Relaxed structures from a DFT study of anatase TiO2 with 4 F for O and 1 Ti vacancy in 8 formula units; lowest arrangement found, stress-free

They can include metastable forms, forms that only their symmetry keeps from distorting, and reference structures, such as a clean host or a free molecule. Many lattices were held, and may come from another functional. Learned potentials proposed many of the starting structures, and made any amorphous part.

A crystal, started in the anatase structure (Ti7O12F4), loosely relaxed in PBEsol with the lattice free:
{"group": "Cm", "cell": {"a": 7.649, "b": 7.517, "c": 9.448, "beta": 90.3}, "sites": [["F", "2a", 0.251, 0.5, 0.4589], ["F", "2a", 0.4943, 0, 0.271], ["F", "4b", 0.4864, 0.2508, 0.5431], ["O", "2a", 0.2306, 0, 0.4593], ["O", "2a", 0.2417, 0, 0.0433], ["O", "2a", 0.2452, 0.5, 0.0477], ["O", "2a", 0.4883, 0.5, 0.2884], ["O", "2a", 0.4898, 0, 0.735], ["O", "2a", 0.4953, 0.5, 0.7074], ["O", "4b", 0.2404, 0.2484, 0.2158], ["O", "4b", 0.241, 0.2519, 0.797], ["O", "4b", 0.4919, 0.2508, 0.9644], ["Ti", "2a", 0.0048, 0, 0.5086], ["Ti", "2a", 0.2339, 0, 0.266], ["Ti", "2a", 0.248, 0.5, 0.2485], ["Ti", "4b", 0.2417, 0.245, 0.0028], ["Ti", "4b", 0.4897, 0.238, 0.76]]}

A crystal, started in the anatase structure (Ti7O12F4), loosely relaxed in PBEsol with the lattice free:
{"group": "Cm", "cell": {"a": 7.719, "b": 7.532, "c": 9.474, "beta": 90.53}, "sites": [["F", "2a", 0.0101, 0.5, 0.7787], ["F", "2a", 0.2357, 0.5, 0.9534], ["F", "4b", 0.0147, 0.2506, 0.046], ["O", "2a", 0.0016, 0, 0.7724], ["O", "2a", 0.2555, 0, 0.5423], ["O", "2a", 0.2585, 0.5, 0.5433], ["O", "2a", 0.2786, 0, 0.9524], ["O", "2a", 0.4938, 0, 0.2088], ["O", "2a", 0.4997, 0.5, 0.2378], ["O", "4b", 0.0046, 0.253, 0.4642], ["O", "4b", 0.252, 0.2514, 0.2968], ["O", "4b", 0.2527, 0.249, 0.7125], ["Ti", "2a", 0.2318, 0, 0.7603], ["Ti", "2a", 0.2743, 0.5, 0.745], ["Ti", "2a", 0.4948, 0, 0.0141], ["Ti", "4b", 0.0029, 0.2371, 0.2628], ["Ti", "4b", 0.255, 0.246, 0.5023]]}

A crystal, started in the anatase structure (4 F, 12 O and 7 Ti atoms), loosely relaxed in PBEsol with the lattice free:
23
Lattice="3.8469 3.8095 -0.0183 3.8454 -3.8081 0.0067 0.0136 0.031 -9.4222" pbc="T T T"
Ti 7.567 0.029 -9.325
O 3.876 -1.873 -9.032
O 3.891 1.923 -9.036
O 3.858 0.028 -7.41
O 7.681 0.033 -7.43
Ti 3.92 -1.845 -7.058
Ti 3.804 1.889 -7.081
O 1.932 -1.836 -6.681
O 1.937 1.911 -6.731
O 3.878 -1.899 -5.086
O 3.857 1.937 -5.092
Ti 1.902 -1.846 -4.832
F 5.8 0.045 -4.627
Ti 1.909 1.883 -4.642
O 1.994 -0.003 -4.401
F 1.891 -1.844 -2.829
O 1.902 1.858 -2.836
Ti 2.02 0.096 -2.423
F 0.156 -0.037 -1.865
O 3.702 -0.001 -1.867
F 1.897 0.021 -0.246
O 5.805 -0.014 -0.158
Ti 4.033 -0.009 -0.06

A crystal, started in the anatase structure (4 F, 12 O and 7 Ti atoms), loosely relaxed in PBEsol with the lattice free:
23
Lattice="3.7742 3.7756 0.0096 3.7747 -3.7761 -0.0024 -0.0085 -0.0145 -10.0804" pbc="T T T"
O 3.92 -1.905 -9.675
O 3.614 1.871 -9.668
O 3.78 -0.017 -8.072
O 7.534 -0.016 -8.069
Ti 3.851 -1.95 -7.801
Ti 3.715 1.826 -7.798
F 1.889 -1.89 -7.557
O 1.89 1.855 -7.289
F 3.794 -1.884 -5.771
F 3.757 1.893 -5.765
Ti 5.663 -1.884 -5.253
O 5.662 -0.448 -4.241
O 1.887 0.459 -4.239
O 1.882 -1.885 -2.718
Ti 1.884 -0.099 -2.458
Ti 5.658 0.101 -2.459
F 5.656 -1.886 -2.069
O 3.77 -3.774 -1.995
O 3.771 0.001 -1.989
O 1.887 -0.167 -0.361
O 5.661 0.164 -0.358
Ti 3.712 -0.007 -0.085
Ti 7.484 0.004 -0.081

A crystal, started in the anatase structure (Ti7O12F4), loosely relaxed in PBEsol with the lattice free:
{"group": "Cm", "cell": {"a": 7.646, "b": 7.572, "c": 9.38, "beta": 90.98}, "sites": [["F", "2a", 0.2582, 0, 0.9612], ["F", "2a", 0.4935, 0.5, 0.2332], ["F", "4b", 0.0026, 0.2554, 0.0456], ["O", "2a", 0.0002, 0.5, 0.7951], ["O", "2a", 0.004, 0, 0.7677], ["O", "2a", 0.2468, 0.5, 0.5384], ["O", "2a", 0.2474, 0, 0.5423], ["O", "2a", 0.2499, 0.5, 0.9635], ["O", "2a", 0.4913, 0, 0.216], ["O", "4b", 0.2438, 0.2503, 0.2901], ["O", "4b", 0.252, 0.2514, 0.7122], ["O", "4b", 0.4963, 0.247, 0.4603], ["Ti", "2a", 0.0225, 0.5, 0.9911], ["Ti", "2a", 0.2354, 0, 0.7525], ["Ti", "2a", 0.2655, 0.5, 0.7655], ["Ti", "4b", 0.2476, 0.2533, 0.508], ["Ti", "4b", 0.481, 0.2418, 0.2594]]}

A crystal, started in the anatase structure (Ti7O12F4), relaxed in PBEsol with the lattice free:
{"group": "P2", "cell": {"a": 5.385, "b": 5.388, "c": 9.388, "beta": 90.57}, "sites": [["F", "2e", 0.2382, 0.7521, 0.5472], ["F", "2e", 0.4943, 0.4996, 0.737], ["O", "2e", 0.0038, 0.4977, 0.211], ["O", "2e", 0.0053, 0.9985, 0.7165], ["O", "2e", 0.2436, 0.2386, 0.4535], ["O", "2e", 0.2467, 0.7529, 0.959], ["O", "2e", 0.25, 0.2498, 0.036], ["O", "2e", 0.4972, 0.9972, 0.2109], ["Ti", "1a", 0, 0.4875, 0], ["Ti", "1b", 0, 0.0223, 0.5], ["Ti", "1c", 0.5, 0.0137, 0], ["Ti", "2e", 0.2411, 0.7518, 0.7595], ["Ti", "2e", 0.2469, 0.2396, 0.2613]]}

A crystal, started in the anatase structure (Ti7O12F4), relaxed in r2SCAN+rVV10 with the lattice free:
{"group": "P2", "cell": {"a": 5.386, "b": 5.388, "c": 9.335, "beta": 90.77}, "sites": [["F", "2e", 0.2389, 0.7522, 0.545], ["F", "2e", 0.4917, 0.499, 0.7366], ["O", "2e", 0.0026, 0.9984, 0.7159], ["O", "2e", 0.006, 0.4978, 0.2123], ["O", "2e", 0.2454, 0.2409, 0.456], ["O", "2e", 0.2468, 0.7516, 0.9589], ["O", "2e", 0.2502, 0.2487, 0.0361], ["O", "2e", 0.4994, 0.9971, 0.2124], ["Ti", "1a", 0, 0.486, 0], ["Ti", "1b", 0, 0.0249, 0.5], ["Ti", "1c", 0.5, 0.0119, 0], ["Ti", "2e", 0.2381, 0.7516, 0.7579], ["Ti", "2e", 0.2515, 0.2409, 0.2629]]}

A crystal, started in the anatase structure (Ti7O12F4), relaxed in LDA with the lattice free:
{"group": "P2", "cell": {"a": 5.338, "b": 5.34, "c": 9.259, "beta": 90.81}, "sites": [["F", "2e", 0.2383, 0.7515, 0.5455], ["F", "2e", 0.4915, 0.4985, 0.7362], ["O", "2e", 0.0027, 0.9986, 0.7161], ["O", "2e", 0.0059, 0.4979, 0.2125], ["O", "2e", 0.2462, 0.2414, 0.4562], ["O", "2e", 0.2468, 0.7517, 0.9596], ["O", "2e", 0.2505, 0.2492, 0.0367], ["O", "2e", 0.4993, 0.9963, 0.2125], ["Ti", "1a", 0, 0.4878, 0], ["Ti", "1b", 0, 0.0251, 0.5], ["Ti", "1c", 0.5, 0.011, 0], ["Ti", "2e", 0.2392, 0.7515, 0.7575], ["Ti", "2e", 0.2508, 0.2411, 0.2622]]}
